Relaxed structures from a DFT study of interstitial H near the interface of amorphous HfO2 on monolayer MoS2

They can include metastable forms and reference structures, such as a clean host or a free molecule. Learned potentials proposed many of the starting structures, and made any amorphous part.

A periodic cell (H9Hf46Mo16O96S32, charge -1), relaxed in r2SCAN+rVV10:
199
Lattice="12.6898 0 0 0 10.9897 0 0 0 19.6023" pbc="T T T"
S 1.546 1.464 1.525
S 4.688 1.478 1.542
S 7.843 1.468 1.491
S 11.065 1.463 1.497
S 6.267 4.214 1.53
S 9.466 4.189 1.504
S 12.656 4.191 1.504
S 1.552 6.949 1.505
S 7.851 6.947 1.5
S 11.056 6.931 1.46
S 3.141 9.721 1.516
S 6.278 9.722 1.537
S 9.471 9.718 1.475
S 12.673 9.707 1.468
S 3.122 4.213 1.562
S 4.683 6.98 1.57
Mo 9.453 0.549 3.025
Mo 9.463 6.039 3.034
Mo 12.64 6.036 3.044
Mo 7.879 8.786 3.045
Mo 11.074 8.773 3.002
Mo 3.114 0.549 3.094
Mo 12.641 0.531 3.059
Mo 6.283 0.557 3.088
Mo 1.532 3.289 3.098
Mo 4.703 3.3 3.111
Mo 7.872 3.297 3.057
Mo 11.055 3.29 3.063
Mo 3.112 6.046 3.106
Mo 6.287 6.047 3.088
Mo 1.55 8.783 3.053
Mo 4.705 8.805 3.1
S 9.495 9.68 4.545
S 1.507 1.445 4.646
S 11.015 1.436 4.592
S 7.886 1.468 4.615
S 6.309 4.217 4.645
S 9.466 4.218 4.612
S 12.624 4.223 4.624
S 1.511 6.961 4.633
S 7.897 6.966 4.612
S 11.045 6.957 4.577
S 3.108 9.706 4.643
S 6.314 9.707 4.646
S 12.647 9.668 4.575
S 4.698 1.462 4.663
S 3.113 4.219 4.671
S 4.708 6.967 4.661
H 8.839 10.035 6.7
O 1.91 8.699 7.099
O 11.838 2.55 7.181
H 8.958 3.393 7.161
O 11.834 10.641 7.159
O 9.027 10.726 7.341
O 2.497 2.638 7.427
H 6.189 5.498 7.383
Hf 10.607 1.084 7.518
O 6.764 6.276 7.491
O 11.968 7.638 7.493
O 1.402 4.959 7.644
O 3.761 6.379 7.645
H 11.019 7.764 7.643
H 1.735 0.001 7.767
O 5.306 3.847 7.812
O 8.847 2.786 7.912
Hf 0.377 9.406 8.056
O 5.193 1.145 8.183
O 3.965 9.966 8.235
Hf 0.668 3.082 8.267
Hf 3.478 4.504 8.27
O 11.062 4.92 8.422
Hf 3.208 8.044 8.487
O 7.454 8.947 8.49
Hf 3.162 1.071 8.596
Hf 6.636 2.627 8.653
Hf 0.028 6.007 8.652
Hf 5.844 10.197 8.855
O 1.313 7.553 9.221
O 7.407 0.64 9.28
Hf 7.149 6.974 9.258
O 10.374 0.682 9.425
O 0.907 1.509 9.407
O 9.097 6.412 9.427
Hf 8.999 9.994 9.428
O 5.264 7.992 9.509
O 10.523 8.775 9.484
O 7.449 4.435 9.571
Hf 9.588 4.392 9.659
O 3.239 2.973 9.777
O 0.592 4.324 9.929
O 0.464 9.874 10.062
O 3.562 5.469 10.198
O 3.005 0.336 10.465
O 5.946 2.536 10.51
O 11.117 3.158 10.598
O 12.184 6.612 10.581
O 3.045 8.355 10.745
O 5.613 10.601 10.77
O 8.295 8.483 10.89
O 8.521 2.646 10.988
Hf 10.16 7.365 10.962
O 6.396 6.172 11.101
Hf 1.025 0.611 11.155
Hf 4.511 6.958 11.234
Hf 0.808 8.199 11.165
Hf 10.245 1.542 11.306
O 8.81 10.893 11.334
Hf 7.043 1.025 11.399
O 10.22 5.323 11.386
Hf 2.953 3.919 11.532
Hf 6.797 4.141 11.569
Hf 12.183 4.677 11.674
Hf 3.875 10.14 11.844
O 1.455 5.254 12.091
O 11.937 0.716 12.217
O 1.696 2.29 12.162
O 11.572 8.39 12.151
O 4.873 4.157 12.355
O 1.807 10.11 12.389
O 5.15 8.573 12.473
Hf 8.171 9.26 12.779
O 6.809 2.367 13.037
O 9.235 7.37 13.014
O 1.45 7.806 13.009
O 8.149 4.64 13.051
O 3.708 6.485 13.108
O 6.991 10.816 13.133
O 4.336 0.496 13.165
O 9.727 1.668 13.296
O 12.208 3.545 13.414
O 12.098 6.135 13.65
O 9.844 9.821 13.58
O 2.781 3.94 13.76
Hf 1.754 6.029 13.989
Hf 11.002 7.931 14.066
Hf 11.087 0.331 14.152
Hf 1.251 2.567 14.168
O 5.977 5.929 14.211
Hf 8.469 2.968 14.301
Hf 4.953 7.704 14.3
Hf 5.803 0.832 14.429
Hf 8.005 6.255 14.406
O 7.126 8.287 14.403
Hf 1.514 9.399 14.363
Hf 4.62 4.422 14.484
O 12.178 9.573 14.588
O 1.639 0.484 14.654
O 3.472 9.045 14.818
O 4.753 2.456 15.171
Hf 11.504 4.742 15.171
O 9.933 6.127 15.164
O 0.883 4.528 15.333
O 12.381 1.706 15.373
O 1.268 7.502 15.369
O 7.457 1.732 15.544
O 10.118 3.229 15.485
O 7.736 4.489 15.521
O 3.401 5.824 15.472
O 5.642 10.272 15.68
O 10.108 0.508 15.843
O 9.875 8.674 15.898
O 2.197 2.536 16.129
O 5.179 7.774 16.344
O 11.933 6.495 16.44
O 7.787 6.897 16.487
O 5.23 4.47 16.625
Hf 7.008 8.854 16.585
O 1.581 9.629 16.647
Hf 1.208 0.665 16.712
Hf 3.829 9.465 16.829
Hf 11.16 2.047 17.059
Hf 4.17 2.398 17.115
Hf 10.12 7.072 17.119
O 11.774 4.041 17.17
Hf 0.764 7.688 17.247
O 8.01 10.478 17.189
O 3.281 0.479 17.302
Hf 1.161 3.936 17.303
Hf 7.144 5.034 17.339
O 12.008 0.077 17.43
Hf 3.744 5.949 17.445
Hf 10.197 10.143 17.381
Hf 7.687 1.507 17.509
O 3.007 7.872 17.802
O 5.746 1.53 17.947
O 1.573 5.88 17.851
O 11.559 8.427 17.946
O 0.484 2.163 18.027
O 7.776 3.396 18.145
O 3.188 3.952 18.054
O 9.683 1.231 18.223
O 9.113 5.622 18.237
O 5.578 9.376 18.151
O 8.906 8.464 18.276
O 5.615 6.084 18.51
H 5.777 10.238 18.547
H 9.491 4.827 18.632
H 5.765 6.917 18.973
H 8.772 8.253 19.205

A periodic cell (H9Hf46Mo16O96S32, charge +1), relaxed in r2SCAN+rVV10:
199
Lattice="12.6898 0 0 0 10.9897 0 0 0 19.6023" pbc="T T T"
S 1.321 1.451 1.522
S 4.477 1.458 1.527
S 7.648 1.455 1.502
S 10.847 1.464 1.532
S 2.9 4.196 1.546
S 6.065 4.192 1.513
S 9.261 4.178 1.516
S 12.432 4.185 1.513
S 1.331 6.943 1.503
S 7.65 6.943 1.486
S 10.843 6.928 1.471
S 4.468 6.963 1.538
S 2.917 9.709 1.511
S 6.063 9.713 1.532
S 9.255 9.727 1.494
S 12.446 9.706 1.476
Mo 9.245 6.031 3.038
Mo 7.658 8.777 3.042
Mo 10.854 8.771 3.013
Mo 2.898 0.539 3.086
Mo 6.072 0.545 3.083
Mo 9.24 0.548 3.062
Mo 12.424 0.524 3.071
Mo 1.315 3.279 3.093
Mo 4.492 3.284 3.089
Mo 7.66 3.286 3.062
Mo 10.845 3.291 3.09
Mo 2.904 6.033 3.088
Mo 6.075 6.035 3.061
Mo 12.429 6.03 3.051
Mo 1.326 8.776 3.052
Mo 4.49 8.789 3.086
S 1.294 1.435 4.627
S 10.817 1.439 4.639
S 4.485 1.452 4.647
S 7.658 1.462 4.632
S 6.087 4.213 4.625
S 9.242 4.217 4.623
S 12.424 4.224 4.635
S 10.823 6.95 4.576
S 1.316 6.951 4.625
S 4.503 6.951 4.634
S 7.668 6.955 4.601
S 2.895 9.69 4.636
S 6.093 9.693 4.637
S 9.261 9.664 4.555
S 12.424 9.663 4.589
S 2.914 4.2 4.655
H 9.083 10.116 6.658
H 11.293 7.41 6.923
H 9.018 3.406 7.161
O 2.317 1.765 7.277
O 12.065 2.633 7.303
O 12.005 10.732 7.334
H 6.314 5.393 7.378
O 12.154 7.495 7.352
O 9.23 10.764 7.359
O 6.707 6.266 7.541
Hf 10.761 1.214 7.569
O 1.612 4.75 7.608
O 3.639 6.603 7.599
O 4.395 9.695 7.749
O 5.327 3.827 7.8
O 8.941 2.811 7.929
O 1.961 9.776 7.995
O 5.271 1.025 8.139
Hf 3.296 0.421 8.245
Hf 1.064 2.895 8.281
Hf 3.634 4.746 8.297
O 11.02 4.978 8.373
Hf 12.685 9.261 8.384
O 7.642 8.9 8.462
Hf 6.648 2.575 8.631
Hf 0.1 5.82 8.59
Hf 3.273 8.19 8.624
Hf 6.068 10.12 8.778
O 1.306 7.509 9.068
O 7.519 0.621 9.244
Hf 7.218 6.963 9.265
O 9.139 6.416 9.442
O 10.754 8.835 9.414
Hf 9.144 10.034 9.406
O 10.415 0.737 9.46
O 2.939 3.183 9.537
O 7.478 4.421 9.558
Hf 9.616 4.391 9.633
O 5.333 8.054 9.558
O 0.335 1.577 9.699
O 0.579 4.288 9.905
H 12.308 2.201 10.048
O 2.977 0.264 10.223
O 3.717 5.544 10.167
O 0.458 9.764 10.315
O 5.949 2.515 10.471
O 12.206 6.566 10.466
O 11.149 3.14 10.622
O 3.073 8.32 10.739
O 5.694 10.589 10.667
O 8.466 8.527 10.858
O 8.542 2.634 11.001
Hf 10.232 7.341 10.964
O 6.493 6.208 11.12
Hf 0.866 7.987 11.183
Hf 1.099 0.519 11.294
Hf 4.625 6.98 11.314
O 8.857 10.909 11.329
Hf 7.059 1.02 11.399
Hf 10.244 1.532 11.379
O 10.275 5.315 11.39
Hf 2.936 3.965 11.45
Hf 6.829 4.133 11.559
Hf 12.22 4.687 11.674
Hf 3.998 10.204 11.774
O 1.532 5.401 11.975
O 1.805 2.283 12.128
O 11.653 8.293 12.144
O 12.009 0.732 12.271
O 4.873 4.214 12.275
O 5.183 8.646 12.472
O 2.059 10.215 12.49
Hf 8.277 9.281 12.773
O 4.527 0.618 12.979
O 6.85 2.397 13.013
O 8.182 4.654 13.024
O 9.301 7.374 12.992
O 1.512 7.87 13.03
O 3.767 6.555 13.14
O 7.081 10.831 13.133
O 9.777 1.661 13.341
O 12.309 3.556 13.379
O 12.186 6.124 13.612
O 9.956 9.817 13.555
O 2.789 4.018 13.691
Hf 1.806 6.062 13.997
Hf 11.069 7.92 14.093
Hf 11.175 0.335 14.203
Hf 1.325 2.593 14.175
O 6.013 5.962 14.187
Hf 8.515 3.002 14.3
Hf 5.039 7.777 14.334
Hf 5.876 0.869 14.423
Hf 8.05 6.272 14.384
O 7.191 8.304 14.375
Hf 1.608 9.433 14.404
Hf 4.647 4.463 14.458
O 12.254 9.568 14.591
O 1.691 0.526 14.673
O 3.555 9.099 14.859
O 4.772 2.479 15.124
O 9.984 6.143 15.131
Hf 11.561 4.764 15.164
O 0.934 4.558 15.327
O 12.434 1.753 15.376
O 1.385 7.523 15.378
O 7.496 1.758 15.525
O 10.172 3.262 15.469
O 7.78 4.515 15.501
O 3.433 5.813 15.478
O 5.719 10.283 15.644
O 10.156 0.536 15.853
O 9.903 8.706 15.895
O 2.25 2.582 16.124
O 11.977 6.6 16.328
O 5.252 7.794 16.358
O 7.85 6.916 16.461
O 5.278 4.485 16.596
Hf 7.093 8.883 16.592
Hf 1.264 0.708 16.733
O 1.631 9.664 16.656
Hf 3.899 9.503 16.864
Hf 11.207 2.092 17.065
Hf 4.228 2.45 17.098
Hf 10.159 7.097 17.106
O 11.818 4.11 17.158
Hf 0.812 7.73 17.244
O 8.072 10.519 17.188
O 3.333 0.519 17.299
Hf 1.212 3.983 17.303
Hf 7.192 5.063 17.328
O 12.059 0.111 17.426
Hf 3.794 5.981 17.45
Hf 10.244 10.175 17.394
Hf 7.735 1.542 17.505
O 1.6 5.926 17.845
O 3.066 7.904 17.803
O 5.793 1.563 17.919
O 11.593 8.437 17.948
O 0.517 2.215 18.021
O 3.237 3.996 18.049
O 7.827 3.428 18.128
O 5.661 9.42 18.137
O 9.735 1.27 18.221
O 9.153 5.652 18.226
O 8.929 8.484 18.254
O 5.663 6.087 18.504
H 5.86 10.274 18.55
H 9.525 4.869 18.649
H 5.826 6.888 19.018
H 8.783 8.275 19.182

A periodic cell (H9Hf46Mo16O96S32, net moment 1 μB), relaxed in r2SCAN+rVV10:
199
Lattice="12.6898 0 0 0 10.9897 0 0 0 19.6023" pbc="T T T"
S 1.337 1.467 1.527
S 4.492 1.476 1.532
S 7.661 1.469 1.506
S 10.864 1.477 1.543
S 6.081 4.205 1.521
S 9.279 4.189 1.523
S 12.448 4.196 1.518
S 10.859 6.937 1.475
S 1.347 6.959 1.504
S 4.484 6.983 1.541
S 7.667 6.956 1.488
S 2.933 9.727 1.513
S 6.079 9.734 1.535
S 9.273 9.738 1.497
S 12.466 9.72 1.478
S 2.917 4.211 1.551
Mo 9.259 6.04 3.04
Mo 7.667 8.789 3.039
Mo 10.878 8.781 3.01
Mo 12.442 0.532 3.073
Mo 2.912 0.557 3.086
Mo 6.084 0.561 3.085
Mo 9.249 0.562 3.063
Mo 1.333 3.293 3.095
Mo 4.505 3.301 3.092
Mo 7.675 3.299 3.064
Mo 10.858 3.305 3.096
Mo 2.92 6.047 3.087
Mo 6.088 6.049 3.06
Mo 12.447 6.042 3.051
Mo 1.343 8.791 3.05
Mo 4.507 8.808 3.085
S 9.278 9.673 4.545
S 10.829 1.448 4.643
S 1.31 1.45 4.621
S 4.5 1.468 4.646
S 7.67 1.476 4.632
S 6.103 4.229 4.623
S 9.256 4.23 4.625
S 12.442 4.239 4.633
S 1.334 6.966 4.619
S 4.519 6.969 4.627
S 7.684 6.969 4.595
S 10.841 6.963 4.57
S 2.912 9.706 4.631
S 6.11 9.709 4.634
S 12.444 9.673 4.585
S 2.931 4.218 4.655
H 9.071 10.113 6.634
H 11.385 7.409 6.802
H 8.989 3.401 7.145
O 2.306 1.762 7.294
O 12.046 2.64 7.335
H 6.305 5.398 7.346
O 12.18 7.494 7.349
O 9.225 10.739 7.356
O 12.008 10.743 7.352
Hf 10.745 1.212 7.534
O 1.604 4.745 7.619
O 6.688 6.265 7.551
O 3.634 6.598 7.607
O 5.318 3.819 7.806
O 4.39 9.684 7.757
O 8.921 2.819 7.924
O 1.956 9.766 8.005
O 5.262 1.019 8.145
Hf 3.289 0.41 8.241
Hf 1.054 2.89 8.289
Hf 3.625 4.741 8.292
O 11.015 4.978 8.384
Hf 12.681 9.259 8.381
O 7.633 8.892 8.469
Hf 6.641 2.571 8.624
Hf 0.094 5.819 8.589
Hf 3.268 8.181 8.63
Hf 6.063 10.115 8.776
O 1.303 7.5 9.085
O 7.512 0.616 9.24
Hf 7.208 6.956 9.267
O 10.396 0.746 9.44
O 9.129 6.41 9.444
O 10.751 8.832 9.418
Hf 9.141 10.031 9.394
O 2.936 3.184 9.545
O 7.468 4.419 9.563
Hf 9.607 4.385 9.63
O 5.325 8.047 9.567
O 0.335 1.577 9.713
O 0.578 4.287 9.917
H 12.302 2.197 10.053
O 2.973 0.258 10.223
O 3.705 5.546 10.166
O 0.455 9.758 10.319
O 5.946 2.508 10.47
O 12.195 6.562 10.468
O 11.141 3.14 10.625
O 3.068 8.317 10.749
O 5.692 10.582 10.668
O 8.461 8.524 10.859
O 8.537 2.629 10.996
Hf 10.223 7.338 10.962
O 6.487 6.203 11.126
Hf 0.858 7.981 11.186
Hf 1.097 0.513 11.298
Hf 4.618 6.971 11.32
O 8.852 10.904 11.323
Hf 7.056 1.016 11.395
Hf 10.24 1.524 11.365
Hf 2.921 3.97 11.448
O 10.264 5.312 11.392
Hf 6.82 4.127 11.559
Hf 12.21 4.687 11.674
Hf 3.994 10.196 11.771
O 1.52 5.409 11.981
O 1.801 2.279 12.133
O 11.644 8.288 12.145
O 12.001 0.728 12.265
O 4.861 4.214 12.271
O 5.18 8.642 12.474
O 2.058 10.211 12.495
Hf 8.267 9.275 12.772
O 4.521 0.607 12.982
O 6.843 2.393 13.01
O 8.174 4.648 13.024
O 9.292 7.369 12.993
O 1.503 7.869 13.036
O 3.758 6.554 13.146
O 7.078 10.83 13.133
O 9.769 1.659 13.331
O 12.304 3.557 13.379
O 12.179 6.127 13.625
O 9.945 9.814 13.55
O 2.777 4.021 13.692
Hf 1.794 6.061 14.004
Hf 11.057 7.921 14.093
Hf 11.164 0.336 14.199
Hf 1.317 2.592 14.177
O 6.006 5.96 14.183
Hf 8.507 2.995 14.3
Hf 5.034 7.776 14.339
Hf 5.869 0.861 14.426
Hf 8.044 6.267 14.386
O 7.186 8.298 14.377
Hf 1.598 9.43 14.409
Hf 4.636 4.465 14.46
O 12.245 9.57 14.582
O 1.683 0.522 14.672
O 3.542 9.088 14.865
O 4.761 2.474 15.116
O 9.98 6.142 15.134
Hf 11.552 4.762 15.174
O 0.926 4.555 15.333
O 12.424 1.75 15.369
O 1.359 7.521 15.384
O 7.488 1.753 15.526
O 10.164 3.257 15.464
O 7.773 4.511 15.497
O 3.422 5.814 15.482
O 5.707 10.27 15.639
O 10.146 0.53 15.846
O 9.907 8.697 15.889
O 2.239 2.578 16.121
O 11.97 6.574 16.363
O 5.243 7.785 16.359
O 7.845 6.907 16.46
O 5.271 4.482 16.581
Hf 7.082 8.869 16.607
Hf 1.256 0.704 16.733
O 1.621 9.66 16.657
Hf 3.891 9.499 16.869
Hf 11.199 2.083 17.066
Hf 4.219 2.447 17.093
Hf 10.153 7.095 17.116
O 11.811 4.093 17.159
O 8.063 10.511 17.166
O 3.326 0.515 17.29
Hf 1.204 3.976 17.31
Hf 7.191 5.054 17.332
Hf 0.804 7.723 17.258
O 12.051 0.105 17.413
Hf 10.234 10.172 17.396
Hf 7.725 1.529 17.511
Hf 3.787 5.976 17.456
O 1.598 5.918 17.845
O 3.052 7.899 17.797
O 5.782 1.561 17.906
O 11.582 8.442 17.943
O 0.51 2.204 18.016
O 3.231 3.99 18.039
O 7.832 3.415 18.111
O 5.649 9.407 18.136
O 9.727 1.25 18.212
O 9.143 5.646 18.221
O 8.915 8.486 18.247
O 5.657 6.052 18.497
H 5.848 10.228 18.608
H 9.506 4.899 18.712
H 5.807 6.746 19.151
H 8.771 8.314 19.185

A periodic cell (H9Hf46Mo16O96S32, charge +1), relaxed in HSE06+D3(BJ):
199
Lattice="12.6898 0 0 0 10.9897 0 0 0 19.6023" pbc="T T T"
S 1.262 1.405 1.538
S 4.423 1.412 1.536
S 7.599 1.411 1.523
S 6.011 4.148 1.53
S 9.205 4.143 1.537
S 12.373 4.143 1.531
S 1.27 6.899 1.513
S 4.416 6.916 1.546
S 7.598 6.904 1.514
S 10.784 6.891 1.503
S 2.859 9.664 1.521
S 6.011 9.662 1.545
S 9.192 9.677 1.535
S 12.381 9.663 1.499
S 10.787 1.42 1.556
S 2.841 4.146 1.552
Mo 9.188 5.99 3.047
Mo 12.373 5.988 3.05
Mo 1.27 8.732 3.042
Mo 10.797 8.73 3.027
Mo 2.844 0.494 3.077
Mo 6.015 0.498 3.072
Mo 9.183 0.505 3.069
Mo 12.37 0.481 3.071
Mo 1.26 3.233 3.085
Mo 4.434 3.238 3.078
Mo 7.603 3.243 3.06
Mo 10.787 3.251 3.087
Mo 2.846 5.986 3.07
Mo 6.018 5.989 3.058
Mo 4.432 8.742 3.074
Mo 7.597 8.732 3.054
S 1.247 1.39 4.604
S 4.433 1.406 4.614
S 7.594 1.419 4.607
S 10.766 1.403 4.613
S 2.855 4.16 4.618
S 6.024 4.164 4.599
S 9.183 4.172 4.603
S 12.372 4.181 4.609
S 1.265 6.908 4.593
S 4.438 6.904 4.603
S 7.605 6.907 4.588
S 10.772 6.906 4.565
S 2.839 9.644 4.603
S 9.201 9.625 4.553
S 12.378 9.621 4.568
S 6.025 9.651 4.612
H 9.035 10.153 6.659
H 11.302 7.425 6.857
O 2.559 1.991 7.129
H 8.997 3.436 7.158
O 11.896 10.705 7.245
O 12.073 2.599 7.314
O 12.135 7.509 7.331
H 6.313 5.439 7.436
O 9.16 10.809 7.351
Hf 10.719 1.229 7.527
O 6.72 6.307 7.567
O 1.598 4.813 7.69
O 3.637 6.642 7.661
O 5.333 3.894 7.826
O 4.316 9.809 7.82
O 8.94 2.844 7.922
O 1.905 9.801 7.934
Hf 1.134 2.835 8.165
Hf 3.124 0.507 8.302
O 5.183 1.097 8.265
Hf 3.631 4.773 8.331
O 11.002 5.006 8.382
Hf 12.65 9.315 8.356
Hf 0.06 5.871 8.55
O 7.574 8.995 8.494
Hf 3.237 8.256 8.618
Hf 6.596 2.601 8.67
Hf 5.987 10.223 8.853
O 1.264 7.559 9.038
O 7.503 0.676 9.261
O 1.09 1.176 9.26
Hf 7.199 7.063 9.266
O 10.47 0.753 9.431
O 9.104 6.447 9.437
O 10.717 8.854 9.385
Hf 9.114 10.081 9.394
O 2.917 3.245 9.571
O 7.476 4.405 9.585
Hf 9.575 4.436 9.645
O 5.303 8.105 9.569
H 12.238 3.564 9.906
O 0.408 4.099 9.852
O 3.752 5.515 10.22
O 3.169 0.178 10.311
O 0.417 9.768 10.298
O 5.958 2.542 10.534
O 12.258 6.539 10.463
O 11.085 3.232 10.643
O 3.05 8.291 10.726
O 5.783 10.581 10.783
Hf 10.228 7.385 10.926
O 8.473 8.559 10.857
O 8.562 2.657 11.028
O 6.492 6.23 11.096
Hf 1.178 0.547 11.152
Hf 0.877 8.029 11.152
Hf 10.3 1.553 11.339
Hf 4.625 7.008 11.287
O 8.891 10.94 11.314
Hf 7.107 1.063 11.433
O 10.26 5.393 11.396
Hf 3.025 3.928 11.498
Hf 6.861 4.159 11.586
Hf 12.182 4.769 11.827
Hf 4.039 10.213 11.869
O 1.528 5.285 11.961
O 1.849 2.263 12.116
O 11.656 8.279 12.113
O 12.06 0.778 12.176
O 4.932 4.188 12.338
O 2.037 10.195 12.435
O 5.207 8.613 12.495
Hf 8.286 9.299 12.774
O 9.3 7.407 12.996
O 1.522 7.826 12.998
O 4.548 0.637 13.058
O 6.894 2.416 13.056
O 8.222 4.669 13.05
O 3.784 6.523 13.116
O 7.14 10.865 13.17
O 9.831 1.686 13.31
O 12.313 3.534 13.403
O 9.984 9.83 13.525
O 12.177 6.092 13.583
O 2.837 3.993 13.711
Hf 1.856 6.045 13.979
Hf 11.224 0.36 14.136
Hf 11.064 7.957 14.054
Hf 1.366 2.565 14.157
O 6.055 5.948 14.194
Hf 8.564 3.011 14.307
Hf 5.049 7.73 14.332
Hf 8.087 6.285 14.407
O 7.205 8.309 14.386
Hf 1.623 9.418 14.357
Hf 5.93 0.881 14.455
Hf 4.692 4.449 14.48
O 12.284 9.584 14.517
O 1.732 0.506 14.651
O 3.573 9.075 14.819
O 10.038 6.169 15.129
O 4.83 2.482 15.167
Hf 11.595 4.762 15.206
O 0.971 4.546 15.311
O 1.36 7.503 15.341
O 12.485 1.733 15.353
O 7.553 1.776 15.549
O 10.22 3.26 15.477
O 7.843 4.532 15.52
O 3.481 5.837 15.461
O 5.725 10.288 15.655
O 10.233 0.52 15.807
O 10.006 8.693 15.865
O 2.292 2.559 16.102
O 12.023 6.506 16.418
O 5.26 7.796 16.356
O 7.883 6.941 16.48
O 5.319 4.511 16.6
Hf 7.082 8.896 16.588
O 1.667 9.643 16.613
Hf 1.307 0.687 16.708
Hf 3.91 9.487 16.834
Hf 11.266 2.06 17.046
Hf 4.26 2.415 17.117
Hf 10.219 7.105 17.113
O 8.113 10.506 17.143
O 11.878 4.053 17.163
Hf 0.863 7.699 17.231
O 3.359 0.501 17.298
Hf 1.265 3.955 17.286
Hf 7.237 5.067 17.341
Hf 10.299 10.171 17.345
O 12.107 0.103 17.414
Hf 3.834 5.969 17.447
Hf 7.777 1.534 17.52
O 1.671 5.894 17.832
O 3.08 7.893 17.785
O 5.831 1.537 17.93
O 11.671 8.433 17.92
O 0.586 2.184 18.001
O 3.281 3.971 18.034
O 7.846 3.42 18.134
O 5.662 9.447 18.128
O 9.777 1.245 18.184
O 9.206 5.644 18.214
O 9.042 8.513 18.259
O 5.694 6.072 18.517
H 5.835 10.323 18.496
H 9.575 4.871 18.647
H 5.854 6.817 19.1
H 8.947 8.396 19.206
